Relaxed surfaces of YGaGeZn (P-3m1)

Miller indices refer to the conventional cell with roughly a = 4.2 Å, c = 10.7 Å. A slab's termination, or an adsorbate's site, needn't be the most stable one. Unless it was free, the lattice is the bulk crystal's, which may come from another functional.

A (0001) slab (2 Ga, 2 Ge, 2 Y and 2 Zn atoms), relaxed in RPBE with the first 2 atoms held:
8
Lattice="4.2871 0 0 -2.1436 3.7128 0 0 0 23.997" pbc="T T F"
Ga 0 2.475 11.87
Ga 2.144 1.238 12.127
Zn 0 2.475 7.944
Ge 2.144 1.238 8.231
Y 0 0 9.864
Y 0 0 14.133
Ge 0 2.475 15.767
Zn 2.144 1.238 16.053

A (0001) slab with O added as an adsorbate (6 Ga, 6 Ge, 1 O, 6 Y and 6 Zn atoms), relaxed in RPBE with the first 15 atoms held:
25
Lattice="0 7.4255 0 -6.4307 3.7128 0 0 0 23.997" pbc="T T F"
Zn -4.287 2.475 6.694
Zn 0 2.475 6.694
Zn -2.144 6.188 6.694
Ge -2.144 1.238 6.981
Ge -4.287 4.95 6.981
Ge 0 4.95 6.981
Y 0 0 8.614
Y -2.144 3.713 8.614
Y -4.287 7.426 8.614
Ga -4.287 2.475 10.62
Ga 0 2.475 10.62
Ga -2.144 6.188 10.62
Ga -2.144 1.238 10.877
Ga -4.287 4.95 10.877
Ga 0 4.95 10.877
Y -6.403 3.75 12.806
Y -4.306 7.383 12.806
Y -2.156 3.72 12.903
Ge -2.126 6.212 14.431
Ge -4.3 9.873 14.431
Ge -6.387 6.162 14.632
Zn -0.008 4.984 14.673
Zn -2.177 8.653 14.673
Zn -4.11 4.848 15.153
O -5.539 5.673 16.158

A (0001) slab with O added as an adsorbate (6 Ga, 6 Ge, 1 O, 6 Y and 6 Zn atoms), relaxed in RPBE with the first 15 atoms held:
25
Lattice="0 7.4255 0 -6.4307 3.7128 0 0 0 23.997" pbc="T T F"
Zn -4.287 2.475 6.694
Zn 0 2.475 6.694
Zn -2.144 6.188 6.694
Ge -2.144 1.238 6.981
Ge -4.287 4.95 6.981
Ge 0 4.95 6.981
Y 0 0 8.614
Y -2.144 3.713 8.614
Y -4.287 7.426 8.614
Ga -4.287 2.475 10.62
Ga 0 2.475 10.62
Ga -2.144 6.188 10.62
Ga -2.144 1.238 10.877
Ga -4.287 4.95 10.877
Ga 0 4.95 10.877
Y -6.253 3.612 12.999
Y -2.321 3.611 12.999
Y -4.287 7.628 12.997
O -4.287 2.474 13.54
Ge 0 2.476 14.573
Ge -2.144 6.189 14.572
Zn -2.057 1.189 15.337
Zn -0.086 4.902 15.337
Zn -4.287 5.049 15.337
Ge -4.287 2.475 15.621

A (0001) slab (6 Ga, 6 Ge, 6 Y and 6 Zn atoms), relaxed in RPBE with the first 15 atoms held:
24
Lattice="0 7.4255 0 -6.4307 3.7128 0 0 0 23.997" pbc="T T F"
Zn -4.287 2.475 6.694
Zn 0 2.475 6.694
Zn -2.144 6.188 6.694
Ge -2.144 1.238 6.981
Ge -4.287 4.95 6.981
Ge 0 4.95 6.981
Y 0 0 8.614
Y -2.144 3.713 8.614
Y -4.287 7.426 8.614
Ga -4.287 2.475 10.62
Ga 0 2.475 10.62
Ga -2.144 6.188 10.62
Ga -2.144 1.238 10.877
Ga -4.287 4.95 10.877
Ga 0 4.95 10.877
Y -6.43 3.714 12.901
Y -2.144 3.713 12.901
Y -4.287 7.424 12.899
Ge -4.287 2.475 14.547
Ge 0 2.476 14.548
Ge -2.144 6.189 14.547
Zn -2.142 1.238 14.837
Zn -4.287 4.952 14.837
Zn -0.001 4.951 14.837
